Relaxed structures: Pnma BaCu2S2(100) on Pnma CaTiO3(100)

2 cells of BaCu2S2(100) on 2 of CaTiO3(100), with [010] along [010]; the film is strained by +3.9% and −4.8% in the plane and +0.8% along its normal. The learned potential PET-MAD placed the film on the substrate, for up to three pairs of terminations. DFT then relaxed up to 6 Å on each side of the interface, with the rest of the substrate held and the rest of the film rigid, and the same atoms of each slab alone.

The strained slab of Pnma BaCu2S2(100) alone (20 Ba, 40 Cu and 40 S atoms), relaxed in r2SCAN+rVV10:
100
Lattice="0 7.62 0 -10.725 0 0 0 0 35.84" pbc="T T F"
Ba -9.496 1.91 6.997
Ba -9.496 5.719 6.997
S -0.989 0.004 7.101
S -0.991 3.814 7.094
Cu -2.021 1.909 7.482
Cu -2.022 5.718 7.483
Cu -6.044 1.912 8.291
Cu -6.044 5.722 8.291
S -7.298 0.006 8.354
S -7.298 3.816 8.355
S -3.833 1.91 8.76
S -3.833 5.72 8.76
Cu -4.816 0.006 9.503
Cu -4.817 3.815 9.504
Cu -9.243 0.006 9.552
Cu -9.243 3.816 9.553
S -10.158 1.911 10.204
S -10.158 5.721 10.204
Ba -1.87 0.005 10.611
Ba -1.87 3.816 10.614
Ba -7.114 1.91 11.217
Ba -7.114 5.72 11.217
S -4.816 3.808 11.852
S -4.815 7.618 11.852
Cu -10.072 1.905 12.529
Cu -10.072 5.715 12.529
Cu -3.999 1.899 12.774
Cu -3.999 5.709 12.774
S -8.768 0.007 13.151
S -8.768 3.817 13.151
S -1.668 1.915 13.424
S -1.668 5.725 13.424
Cu -6.439 0.02 13.801
Cu -6.439 3.83 13.801
Cu -0.357 0.024 14.044
Cu -0.357 3.833 14.044
S -5.615 1.915 14.778
S -5.615 5.724 14.778
Ba -3.273 0.012 15.504
Ba -3.273 3.822 15.504
Ba -8.637 1.919 15.701
Ba -8.637 5.729 15.701
S -0.254 0.014 16.428
S -0.254 3.824 16.428
Cu -5.719 1.926 17.16
Cu -5.719 5.736 17.16
Cu -1.076 1.93 17.404
Cu -1.076 5.74 17.404
S -7.031 0.011 17.783
S -7.031 3.821 17.783
S -3.404 1.911 18.055
S -3.404 5.721 18.055
Cu -9.361 3.802 18.434
Cu -9.361 7.612 18.434
Cu -4.709 3.805 18.677
Cu -4.709 7.615 18.677
S -10.181 1.909 19.414
S -10.181 5.719 19.414
Ba -1.797 0.004 20.14
Ba -1.797 3.814 20.14
Ba -7.159 1.908 20.331
Ba -7.159 5.718 20.331
S -4.816 0.004 21.059
S -4.816 3.814 21.059
Cu -10.072 1.905 21.795
Cu -10.072 5.715 21.795
Cu -3.999 1.899 22.04
Cu -3.999 5.709 22.04
S -8.768 0.007 22.416
S -8.768 3.817 22.416
S -1.668 1.915 22.69
S -1.668 5.725 22.69
Cu -6.439 0.02 23.067
Cu -6.439 3.83 23.067
Cu -0.357 0.024 23.31
Cu -0.357 3.833 23.31
S -5.591 1.921 23.974
S -5.591 5.731 23.974
Ba -3.316 0.011 24.607
Ba -3.316 3.821 24.607
Ba -8.547 1.918 25.194
Ba -8.547 5.728 25.194
S -0.24 0.01 25.62
S -0.24 3.82 25.62
Cu -5.641 1.921 26.304
Cu -1.175 1.915 26.262
Cu -5.641 5.731 26.304
Cu -1.175 5.725 26.262
S -6.596 0.016 27.06
S -6.596 3.826 27.06
Cu -4.384 0.014 27.537
S -3.113 1.917 27.451
Cu -4.384 3.824 27.537
S -3.113 5.727 27.451
Cu -8.41 0.005 28.327
Cu -8.41 3.815 28.327
Ba -0.94 0.006 28.837
S -9.436 1.911 28.782
Ba -0.94 3.816 28.837
S -9.436 5.721 28.782
